Relaxed point defects in Ca2CdMg3P4 (P-3m1)

Each is one defect in a periodic cell, named by the atoms that it adds and removes. Nearby atoms may have rearranged, and its site needn't be the most stable one. Unless it was free, the lattice is the bulk crystal's, which may come from another functional.

One Cd vacancy (Ca12Cd5Mg18P24, net moment 0.5 μB), relaxed in r2SCAN:
59
Lattice="8.4852 0 -6.9706 -4.2426 7.3484 -6.9706 8.4852 14.6968 -6.9706" pbc="T T T"
P 10.643 20.835 -19.119
Mg 12.728 19.566 -18.341
Mg 8.5 17.15 -16.482
Cd 12.742 17.136 -16.442
P 6.396 15.897 -15.69
P 10.588 15.863 -15.714
P 8.485 19.596 -15.642
Ca 10.616 11.038 -13.931
Ca 6.306 11.058 -13.876
Ca 4.241 14.629 -13.876
Ca 8.514 14.674 -13.949
Ca 12.736 14.681 -13.931
Ca 6.347 18.361 -13.943
P 6.326 6.134 -12.188
P 4.238 9.744 -12.232
P 8.479 9.799 -12.218
P 6.413 13.495 -12.232
P 4.245 17.141 -12.218
P 8.495 17.109 -12.188
P 12.722 9.759 -12.148
P 10.576 13.496 -12.148
Mg 2.14 8.592 -11.39
Mg 6.335 8.587 -11.405
Mg 10.581 8.588 -11.37
Cd 12.728 12.247 -11.416
Mg 8.459 12.254 -11.39
Mg 2.128 15.896 -11.39
Mg 6.366 15.89 -11.405
Mg 10.632 15.936 -11.37
Mg 4.241 10.005 -9.652
Mg 2.301 13.37 -9.652
Mg 6.185 13.367 -9.652
Mg 2.11 6.135 -9.512
Mg 6.378 6.133 -9.523
Mg 10.608 6.107 -9.523
Cd 0.002 9.816 -9.471
Cd 8.469 9.79 -9.471
Mg 10.603 13.457 -9.512
P 6.295 8.578 -8.755
P 0.038 12.304 -8.755
P 6.394 15.86 -8.755
P 4.248 4.938 -8.72
P 8.485 4.899 -8.712
P 2.181 8.586 -8.743
P 8.444 12.293 -8.743
P 4.243 12.247 -8.508
Ca 2.139 3.665 -6.973
Ca -0.001 7.368 -6.973
Ca 4.248 7.384 -6.978
Ca 6.346 11.023 -6.96
Ca 8.451 14.683 -6.978
Ca 6.424 3.706 -6.905
P 6.32 6.155 -5.262
P 4.246 2.454 -5.247
P 2.149 6.151 -5.218
Cd 0 4.899 -4.469
Mg 4.268 4.917 -4.434
Mg -0.015 2.457 -2.552
P 2.085 1.209 -1.749
